TiPd5Cu2 (I4/mmm)

The starting structure is a guess, made by putting other elements into a known structure and scaling its cell.

The DFT code relaxed the cell in r2SCAN, with the DFT code's soft PAW datasets, plane waves to 500 eV, Gaussian smearing of 0.1 eV. A copy was also relaxed with PBEsol and the machine-learned potential PET-MAD-S 1.6.

Computing times, on virtual CPUs of a shared Intel Xeon server
Method | k-points | One run
r2SCAN | 9×9×9 | 2.4 min on 1 CPU
PBEsol | 9×9×9 | 95 s on 1 CPU
r2SCAN+SOC | 9×9×9 | 3.2 min on 2 CPUs
HSE06 | 9×9×9 | 68 s on 16 CPUs
HSE12 | 9×9×9 | 86 s on 16 CPUs
PET-MAD-S 1.6 | n/a | under 1 s on 1 CPU
One run is the wall time to compute the 8-atom cell from scratch, at fixed geometry with those k-points, plus any analysis of its bands, orbitals and charges, which differs between methods.

The density of states is a broadened average over interpolated bands, and can be 20% or more from the value at the Fermi level itself.

data_TiPd5Cu2
_symmetry_space_group_name_H-M 'I4/mmm'
_symmetry_Int_Tables_number 139
_cell_length_a 3.971
_cell_length_b 3.971
_cell_length_c 14.221
_cell_angle_alpha 90
_cell_angle_beta 90
_cell_angle_gamma 90
loop_
_atom_site_label
_atom_site_fract_x
_atom_site_fract_y
_atom_site_fract_z
Ti1 0 0 0
Cu1 0 0 0.2505
Pd1 0 0 0.5
Pd2 0 0.5 0.1308

Formation energy (eV/atom): r2SCAN gives −0.405, PBEsol gives −0.403, PET-MAD-S 1.6 gives −0.421
Volume per atom (Å³): r2SCAN gives 14.02, PBEsol gives 13.75, PET-MAD-S 1.6 gives 14.12
Bulk modulus (GPa): PBEsol gives 195, PET-MAD-S 1.6 gives 149
Density of states at E_F (states/eV per atom): r2SCAN gives 0.30, PBEsol gives 0.31
Shear modulus (GPa): PBEsol gives 76, PET-MAD-S 1.6 gives 67
Debye temperature from elasticity (K): PBEsol gives 373, PET-MAD-S 1.6 gives 351
Highest phonon at Γ (cm⁻¹): PBEsol gives 232, PET-MAD-S 1.6 gives 222

It has no band gap in r2SCAN, and the states at the Fermi level are mainly Ti d and Pd d. It has none in HSE06 or HSE12 either. The force field EAM disagrees on the shear modulus, giving 36 GPa.

At 0 K, PBEsol finds no imaginary vibration at the zone centre.